Relaxed surfaces of YIr3B (Pc)

Miller indices refer to the conventional cell with roughly a = 18.2 Å, b = 5.4 Å, c = 9.3 Å, beta = 99.8°. A slab's termination, or an adsorbate's site, needn't be the most stable one. Unless it was free, the lattice is the bulk crystal's, which may come from another functional.

A (100) slab (12 B, 36 Ir and 12 Y atoms), relaxed in RPBE with the first 44 atoms held:
60
Lattice="5.4572 0 0 0 9.4241 0 0 0 31.5023" pbc="T T F"
Y 0.822 0.004 6.413
Y 4.635 4.716 6.413
Ir 3.472 1.292 6.453
Ir 1.982 3.426 6.455
Ir 1.985 6.004 6.453
Ir 3.475 8.138 6.455
Ir 0.002 2.356 8.244
Ir 5.455 7.068 8.244
Ir 2.73 2.357 8.753
Ir 1.311 4.711 8.752
Ir 2.727 7.069 8.753
Ir 4.146 9.423 8.752
Y 4.138 4.711 9.996
Y 1.319 9.423 9.996
B 4.249 1.673 10.109
B 1.208 3.038 10.121
B 1.208 6.385 10.109
B 4.249 7.75 10.121
Ir 4.121 0.004 11.632
Ir 1.337 4.716 11.632
Ir 2.729 2.36 11.663
Ir 2.728 7.072 11.663
Ir 5.452 2.362 11.793
Ir 0.005 7.074 11.793
Y 1.401 0.005 13.253
B 4.049 1.519 13.294
B 1.404 3.192 13.281
Y 4.056 4.718 13.253
B 1.408 6.231 13.294
B 4.053 7.904 13.281
Ir 0.007 2.361 14.785
Ir 2.703 2.372 14.776
Ir 1.355 4.696 14.835
Ir 2.755 7.084 14.776
Ir 5.45 7.073 14.785
Ir 4.102 9.408 14.835
Y 4.103 4.698 16.51
Y 1.354 9.41 16.51
Ir 1.461 3.068 17.055
Ir 3.996 7.78 17.055
Y 4.088 1.54 17.589
Y 1.369 6.252 17.589
Ir 5.436 3.929 19.191
Ir 0.021 8.641 19.191
Ir 2.711 3.936 19.227
Ir 2.746 8.648 19.227
Ir 1.363 1.611 19.269
Ir 4.095 6.323 19.269
B 1.346 3.196 20.83
B 4.115 4.681 20.85
B 4.111 7.908 20.83
B 1.343 9.393 20.85
Y 4.097 1.583 21.075
Y 1.361 6.295 21.075
Ir 1.362 1.582 22.251
Ir 0.007 3.933 22.319
Ir 2.723 3.937 22.29
Ir 4.095 6.294 22.251
Ir 2.734 8.649 22.29
Ir 5.45 8.645 22.319

A (100) slab with N added as an adsorbate (12 B, 36 Ir, 1 N and 12 Y atoms), relaxed in RPBE with the first 48 atoms held:
61
Lattice="5.4572 0 0 0 9.4241 0 0 0 31.5023" pbc="T T F"
Ir 0.002 3.921 6.645
Ir 5.455 8.633 6.645
Ir 1.36 1.572 6.713
Ir 2.721 3.927 6.685
Ir 4.097 6.284 6.713
Ir 2.736 8.639 6.685
Y 4.097 1.573 7.902
Y 1.36 6.285 7.902
B 1.32 3.184 8.135
B 4.118 4.673 8.121
B 4.137 7.896 8.135
B 1.339 9.385 8.121
Ir 1.335 1.598 9.682
Ir 2.703 3.919 9.69
Ir 4.123 6.31 9.682
Ir 2.754 8.631 9.69
Ir 5.436 3.929 9.811
Ir 0.021 8.641 9.811
Y 4.088 1.54 11.413
Y 1.369 6.252 11.413
Ir 1.461 3.068 11.947
Ir 3.996 7.78 11.947
Y 4.103 4.698 12.493
Y 1.354 9.41 12.493
Ir 0.007 2.361 14.218
Ir 2.703 2.372 14.226
Ir 1.355 4.696 14.168
Ir 2.755 7.084 14.226
Ir 5.45 7.073 14.218
Ir 4.102 9.408 14.168
Y 1.401 0.005 15.749
B 4.049 1.519 15.709
B 1.404 3.192 15.722
Y 4.056 4.718 15.749
B 1.408 6.231 15.709
B 4.053 7.904 15.722
Ir 5.452 2.362 17.209
Ir 0.005 7.074 17.209
Ir 2.729 2.36 17.339
Ir 2.728 7.072 17.339
Ir 4.121 0.004 17.371
Ir 1.337 4.716 17.371
B 4.249 1.673 18.894
B 1.208 3.038 18.882
B 1.208 6.385 18.894
B 4.249 7.75 18.882
Y 4.138 4.711 19.006
Y 1.319 9.423 19.006
Ir 1.306 4.713 20.234
Ir 4.148 0.002 20.284
Ir 2.726 2.319 20.265
Ir 2.724 7.108 20.267
Ir 0.012 2.357 20.763
Ir 0.009 7.07 20.761
Y 1.009 0.004 22.499
Ir 1.924 3.451 22.526
Ir 1.923 5.983 22.531
Ir 3.662 1.587 22.65
Y 4.597 4.717 22.627
Ir 3.663 7.848 22.649
N 4.143 0.004 23.536

A (100) slab with N added as an adsorbate (12 B, 36 Ir, 1 N and 12 Y atoms), relaxed in RPBE with the first 48 atoms held:
61
Lattice="5.4572 0 0 0 9.4241 0 0 0 31.5023" pbc="T T F"
Ir 0.002 3.921 6.645
Ir 5.455 8.633 6.645
Ir 1.36 1.572 6.713
Ir 2.721 3.927 6.685
Ir 4.097 6.284 6.713
Ir 2.736 8.639 6.685
Y 4.097 1.573 7.902
Y 1.36 6.285 7.902
B 1.32 3.184 8.135
B 4.118 4.673 8.121
B 4.137 7.896 8.135
B 1.339 9.385 8.121
Ir 1.335 1.598 9.682
Ir 2.703 3.919 9.69
Ir 4.123 6.31 9.682
Ir 2.754 8.631 9.69
Ir 5.436 3.929 9.811
Ir 0.021 8.641 9.811
Y 4.088 1.54 11.413
Y 1.369 6.252 11.413
Ir 1.461 3.068 11.947
Ir 3.996 7.78 11.947
Y 4.103 4.698 12.493
Y 1.354 9.41 12.493
Ir 0.007 2.361 14.218
Ir 2.703 2.372 14.226
Ir 1.355 4.696 14.168
Ir 2.755 7.084 14.226
Ir 5.45 7.073 14.218
Ir 4.102 9.408 14.168
Y 1.401 0.005 15.749
B 4.049 1.519 15.709
B 1.404 3.192 15.722
Y 4.056 4.718 15.749
B 1.408 6.231 15.709
B 4.053 7.904 15.722
Ir 5.452 2.362 17.209
Ir 0.005 7.074 17.209
Ir 2.729 2.36 17.339
Ir 2.728 7.072 17.339
Ir 4.121 0.004 17.371
Ir 1.337 4.716 17.371
B 4.249 1.673 18.894
B 1.208 3.038 18.882
B 1.208 6.385 18.894
B 4.249 7.75 18.882
Y 4.138 4.711 19.006
Y 1.319 9.423 19.006
Ir 2.726 7.068 20.241
Ir 4.148 0.001 20.269
Ir 2.734 2.359 20.296
Ir 1.313 4.711 20.27
Ir 0.005 2.355 20.742
Ir 5.455 7.067 20.764
Y 1.023 0.01 22.517
Y 4.42 4.711 22.51
Ir 1.838 6.17 22.564
Ir 3.615 7.985 22.555
Ir 3.748 1.122 22.662
Ir 1.699 3.603 22.662
N 2.73 2.369 23.567

A (100) slab (12 B, 36 Ir and 12 Y atoms), relaxed in RPBE with the first 48 atoms held:
60
Lattice="5.4572 0 0 0 9.4241 0 0 0 31.5023" pbc="T T F"
Ir 0.002 3.921 6.645
Ir 5.455 8.633 6.645
Ir 1.36 1.572 6.713
Ir 2.721 3.927 6.685
Ir 4.097 6.284 6.713
Ir 2.736 8.639 6.685
Y 4.097 1.573 7.902
Y 1.36 6.285 7.902
B 1.32 3.184 8.135
B 4.118 4.673 8.121
B 4.137 7.896 8.135
B 1.339 9.385 8.121
Ir 1.335 1.598 9.682
Ir 2.703 3.919 9.69
Ir 4.123 6.31 9.682
Ir 2.754 8.631 9.69
Ir 5.436 3.929 9.811
Ir 0.021 8.641 9.811
Y 4.088 1.54 11.413
Y 1.369 6.252 11.413
Ir 1.461 3.068 11.947
Ir 3.996 7.78 11.947
Y 4.103 4.698 12.493
Y 1.354 9.41 12.493
Ir 0.007 2.361 14.218
Ir 2.703 2.372 14.226
Ir 1.355 4.696 14.168
Ir 2.755 7.084 14.226
Ir 5.45 7.073 14.218
Ir 4.102 9.408 14.168
Y 1.401 0.005 15.749
B 4.049 1.519 15.709
B 1.404 3.192 15.722
Y 4.056 4.718 15.749
B 1.408 6.231 15.709
B 4.053 7.904 15.722
Ir 5.452 2.362 17.209
Ir 0.005 7.074 17.209
Ir 2.729 2.36 17.339
Ir 2.728 7.072 17.339
Ir 4.121 0.004 17.371
Ir 1.337 4.716 17.371
B 4.249 1.673 18.894
B 1.208 3.038 18.882
B 1.208 6.385 18.894
B 4.249 7.75 18.882
Y 4.138 4.711 19.006
Y 1.319 9.423 19.006
Ir 1.311 4.711 20.249
Ir 4.145 9.423 20.248
Ir 2.73 2.356 20.252
Ir 2.727 7.07 20.252
Ir 0.001 2.356 20.759
Ir 5.455 7.068 20.76
Ir 3.476 1.294 22.549
Ir 1.981 3.427 22.546
Ir 1.98 6.007 22.549
Ir 3.476 8.138 22.547
Y 0.827 0.004 22.587
Y 4.632 4.716 22.591
